Relaxed structures from a DFT study of the aqueous cleavage of the Al-Sb bond of Al(OH)2(H2O)-SbH2 (a cluster model of AlSb) by H3PO4; 3 further explicit waters

They can include metastable forms and fragments. Learned potentials proposed many of the starting structures.

The reactants' complex (1 Al, 15 H, 10 O, 1 P and 1 Sb atoms, singlet), relaxed in B3LYP-D4 in a continuum of water:
28
pbc="F F F"
O 0.545 0.371 -1.925
Al -0.169 -0.915 -0.949
O -1.295 0.005 0.082
O 1.212 -1.536 0.094
Sb -1.317 -2.963 -2.207
O -0.687 3.725 0.595
P -1.025 3.408 -0.919
O -2.098 2.253 -0.939
O -1.53 4.632 -1.579
O 0.282 2.843 -1.571
O 2.316 0.153 1.716
O 0.857 -3.966 1.022
O -0.035 1.533 1.916
H 1.254 0.165 -2.55
H -2.031 -0.488 0.476
H 1.691 -0.901 0.731
H 1.123 -2.447 0.515
H 0.176 -3.799 -2.4
H -1.626 -3.786 -0.723
H -0.403 2.929 1.145
H -1.813 1.36 -0.54
H 0.379 1.813 -1.707
H 1.548 0.761 1.857
H 2.998 0.691 1.284
H 0.574 -4.005 1.95
H 0.066 -4.216 0.511
H -0.456 1.478 2.788
H -0.537 0.902 1.329

The products' complex (1 Al, 15 H, 10 O, 1 P and 1 Sb atoms, singlet), relaxed in B3LYP-D4 in a continuum of water:
28
pbc="F F F"
O 0.554 0.203 -2.878
Al -0.391 0.451 -1.448
O -1.687 -0.67 -1.128
O -1.054 2.158 -1.606
Sb 1.637 -3.033 -1.003
O -0.916 1.249 1.964
P 0.572 1.183 1.448
O 1.365 0.172 2.367
O 1.202 2.53 1.534
O 0.555 0.569 0.033
O -2.151 -0.963 1.499
O 0.155 4.053 -0.438
O 0.238 -2.232 2.306
H 0.87 -0.693 -3.057
H -2.202 -1.048 -1.852
H -0.585 2.968 -1.15
H -1.488 2.459 -2.421
H 2.57 -4.371 -1.542
H 2.839 -1.917 -1.506
H -1.459 0.391 1.812
H 0.985 -0.757 2.388
H 0.362 -2.837 3.055
H 0.817 -2.925 -2.506
H -2.064 -0.955 0.508
H -0.459 4.695 -0.048
H 0.578 3.586 0.333
H 0.6 -2.698 1.528
H -1.443 -1.568 1.807

An intermediate (1 Al, 15 H, 10 O, 1 P and 1 Sb atoms, singlet), relaxed in B3LYP-D4 in a continuum of water:
28
pbc="F F F"
O 1.512 1.802 0.064
Al -0.387 1.174 0.032
O -0.376 1.003 -1.745
O -2.221 0.374 0.115
Sb -1.267 3.37 1.318
O 0.139 -0.251 0.986
P 0.924 -1.56 1.077
O 1.539 -1.882 -0.346
O -0.128 -2.704 1.402
O 2.008 -1.576 2.097
O -2.087 -2.263 -0.375
O -0.266 -1.584 -2.238
O 2.956 1.002 2.129
H 2.081 1.536 0.854
H 0.387 1.403 -2.185
H -2.288 -0.604 -0.072
H -2.912 0.816 -0.403
H -2.655 3.575 0.318
H -0.359 4.468 0.349
H -0.101 -1.814 -3.165
H 0.892 -1.826 -1.116
H -2.844 -2.833 -0.579
H -1.545 -2.189 -1.201
H -0.933 -2.661 0.811
H 1.651 2.752 -0.08
H -0.337 -0.581 -2.181
H 3.908 1.01 1.943
H 2.71 0.045 2.192

An intermediate (1 Al, 15 H, 10 O, 1 P and 1 Sb atoms, singlet), relaxed in B3LYP-D4 in a continuum of water:
28
pbc="F F F"
O 0.87 2.491 1.255
Al -0.121 1.729 -0.056
O -0.566 2.93 -1.193
O -1.54 0.98 0.809
Sb -3.041 -1.049 -1.494
O 0.89 0.424 -0.636
P 1.468 -0.952 -0.248
O 1.961 -1.624 -1.574
O 0.258 -1.824 0.323
O 2.546 -0.932 0.773
O -0.669 -0.587 2.726
O 0.364 -1.381 -3.598
O 1.783 0.763 2.788
H 1.298 1.812 1.965
H -1.178 2.709 -1.908
H -2.094 0.366 0.188
H -1.307 0.417 1.617
H -1.853 -2.304 -1.321
H -2.062 -0.305 -2.719
H -0.512 -1.106 -3.261
H 1.341 -1.526 -2.378
H -1.255 -1.013 3.37
H -0.377 -1.289 2.11
H -0.564 -1.812 -0.228
H 0.571 3.296 1.708
H 0.642 -0.658 -4.183
H 2.195 0.144 2.131
H 0.952 0.3 3.036
